Relaxed surfaces of As4Si11 (F-43m)

Miller indices refer to the conventional cell with roughly a = 10.8 Å. A slab's termination, or an adsorbate's site, needn't be the most stable one. Unless it was free, the lattice is the bulk crystal's, which may come from another functional.

A (100) slab (16 As and 44 Si atoms), relaxed in r2SCAN:
60
Lattice="10.7915 0 0 0 10.7915 0 0 0 24.7863" pbc="T T F"
Si 2.15 8.945 7.292
Si 5.239 0.838 7.74
Si 3.421 2.279 7.895
Si 8.973 3.602 8.147
As 1.344 1.245 8.215
As 4.292 4.384 8.212
As 7.173 7.173 8.212
As 8.982 8.96 8.186
Si 1.477 6.989 8.309
Si 4.199 9.578 8.387
Si 7.234 1.785 8.537
Si 10.692 2.706 9.606
Si 8.11 5.363 9.589
Si 5.291 2.703 9.722
Si 2.688 5.478 9.654
Si 10.624 7.974 9.671
Si 5.585 8.194 9.719
Si 8.104 10.652 9.692
Si 2.684 10.779 9.8
Si 9.471 1.251 11.034
As 1.194 4.18 11.04
Si 4.093 6.824 11.002
Si 1.242 9.356 11.03
Si 6.721 4.104 11.053
As 9.522 6.479 11.197
As 4.113 1.29 11.279
As 6.644 9.651 11.276
Si 8.096 8.069 12.35
Si 8.032 2.619 12.387
Si 2.636 2.776 12.399
Si 5.383 5.454 12.367
Si 2.7 8.118 12.437
Si 10.779 10.733 12.419
As 9.509 4.106 13.508
As 1.248 6.536 13.51
As 4.126 9.708 13.589
As 6.59 1.216 13.746
Si 1.326 1.292 13.734
Si 4.076 4.145 13.752
Si 6.638 6.832 13.756
Si 9.489 9.363 13.784
Si 8.08 5.408 14.986
Si 10.687 2.692 15.064
Si 2.708 5.536 15.094
Si 0.189 7.993 15.067
Si 5.228 8.213 15.116
Si 8.084 10.709 15.132
Si 2.714 0.032 15.198
Si 5.297 2.69 15.181
Si 1.838 3.611 16.25
Si 9.594 6.61 16.399
Si 6.872 9.198 16.477
As 9.687 1.011 16.574
Si 3.577 1.794 16.639
As 6.74 4.15 16.571
As 3.587 7.227 16.6
As 1.777 9.014 16.574
Si 8.816 3.116 16.891
Si 10.635 4.558 17.047
Si 7.546 7.242 17.494

A (111) slab (8 As and 22 Si atoms), relaxed in r2SCAN with the first 15 atoms held:
30
Lattice="7.6308 0 0 -3.8154 6.6084 0 0 0 24.194" pbc="T T F"
Si 0 0 10.277
As 3.815 0.21 10.352
As 2.089 3.199 10.352
As 5.541 3.199 10.352
Si 0 2.25 11.023
Si -1.867 5.484 11.023
Si 1.867 5.484 11.023
As 3.815 2.203 13.17
Si 0 2.204 13.393
Si -1.907 5.506 13.393
Si 1.907 5.506 13.393
Si 1.948 1.125 14.205
Si 5.682 1.125 14.205
Si 0 4.406 14.172
Si 3.815 4.359 14.205
As 0 4.406 6.889
Si 1.933 1.116 7.287
Si 5.697 1.116 7.287
Si 3.815 4.376 7.287
Si 0 0 7.834
Si -1.854 3.335 7.973
Si 1.854 3.335 7.973
Si 0 6.546 7.973
As 1.73 0.999 16.607
As 5.9 0.999 16.607
Si 0 4.406 16.556
As 3.815 4.61 16.607
Si 3.815 0.058 17.114
Si 1.958 3.275 17.114
Si 5.673 3.275 17.114

A (211) slab (20 As and 55 Si atoms), relaxed in r2SCAN with the first 29 atoms held:
75
Lattice="7.6308 0 0 0 18.6914 0 0 0 24.894" pbc="T T F"
Si 1.948 9.313 11.217
Si 5.682 9.313 11.217
Si 1.907 16.355 11.241
Si 5.724 16.355 11.241
Si 1.867 0.033 11.264
Si 5.764 0.033 11.264
As 1.726 6.935 11.346
As 5.905 6.935 11.346
As 3.815 13.166 12.132
Si 3.815 3.894 12.341
As 0 4.117 12.342
Si 3.815 6.264 12.295
Si 0 13.241 12.342
Si 0 15.576 12.342
Si 3.815 15.543 12.389
Si 1.867 3.082 13.42
Si 5.764 3.082 13.42
Si 1.909 10.124 13.444
Si 5.722 10.124 13.444
As 2.089 0.705 13.548
As 5.541 0.705 13.548
Si 1.948 12.494 13.467
Si 5.682 12.494 13.467
As 0 6.935 14.335
Si 0 0.033 14.498
Si 3.815 7.01 14.545
Si 3.815 9.346 14.545
Si 0 16.355 14.544
As 3.815 16.578 14.545
As 5.572 1.873 7.138
Si 3.969 16.614 7.591
As 3.767 6.814 7.689
Si 6.924 9.273 7.959
Si 4.328 0.233 8.1
As 0.114 17.409 8.167
As 6.486 13.72 8.315
Si 7.503 7.14 8.445
As 1.366 13.697 8.368
Si 1.831 3.792 8.718
Si 4.755 8.69 8.657
Si 1.984 16.016 8.939
Si 5.872 16.012 8.933
Si 5.587 3.476 8.979
Si 5.61 5.884 8.958
Si 1.908 6.127 9.106
As 0.013 0.625 9.938
Si 0.02 3.146 10.077
Si 7.617 10.182 10.07
As 3.818 10.313 10.05
Si 0.048 12.613 10.082
Si 3.776 0.871 10.244
Si 3.614 3.173 10.154
Si 7.619 9.29 14.552
Si 5.65 15.441 15.613
Si 1.936 15.53 15.643
Si 5.854 3.885 15.681
Si 1.755 4.032 15.7
Si 5.748 6.279 15.689
Si 1.87 6.488 15.769
As 5.886 13.018 15.82
As 1.743 13.098 15.775
Si 3.774 11.955 16.174
Si 3.78 3.094 16.438
Si 7.562 1.111 16.672
As 3.861 0.833 16.875
Si 3.65 9.714 16.914
As 0.142 9.823 16.868
Si 0 3.394 17.152
Si 6.65 16.788 17.223
Si 1.774 18.547 17.245
Si 5.761 8.668 17.294
Si 1.825 8.185 17.611
Si 1.317 16.377 17.779
Si 5.871 0.107 18.001
As 5.691 6.569 18.049

A (110) slab (12 As and 33 Si atoms), relaxed in r2SCAN with the first 15 atoms held:
45
Lattice="7.6308 0 0 0 10.7915 0 0 0 23.6002" pbc="T T F"
As 3.815 4.175 10.755
Si 0 4.047 10.938
Si 1.867 8.094 10.897
Si 5.764 8.094 10.897
Si 3.815 9.443 10.936
Si 1.948 2.698 10.978
Si 5.682 2.698 10.978
As 0 9.571 11.119
Si 3.815 0.057 12.845
As 1.726 1.22 12.845
As 5.905 1.22 12.845
Si 3.815 5.338 12.845
Si 0 5.396 12.845
Si 1.907 6.744 12.845
Si 5.724 6.744 12.845
As 3.815 4.077 6.652
Si 0 4.285 6.848
Si 3.815 9.56 6.865
As 0 9.554 6.957
Si 1.925 3.097 7.495
Si 5.706 3.097 7.495
Si 1.953 8.454 7.709
Si 5.678 8.454 7.709
Si 1.944 1.355 9.033
Si 5.687 1.355 9.033
Si 0 5.377 8.961
As 2.081 6.561 9.036
As 5.55 6.561 9.036
Si 3.815 10.736 8.956
Si 0 0.012 9.054
As 0 9.43 14.555
Si 1.992 2.693 14.738
Si 5.638 2.693 14.738
Si 0 3.967 14.707
Si 1.886 8.01 14.836
Si 5.745 8.01 14.836
Si 3.815 9.373 14.769
As 3.815 4.239 14.973
Si 0 0.367 16.054
Si 3.815 0.395 16.167
Si 0 5.769 16.165
Si 1.892 1.513 16.792
Si 5.739 1.513 16.792
As 1.922 6.805 16.849
As 5.709 6.805 16.849
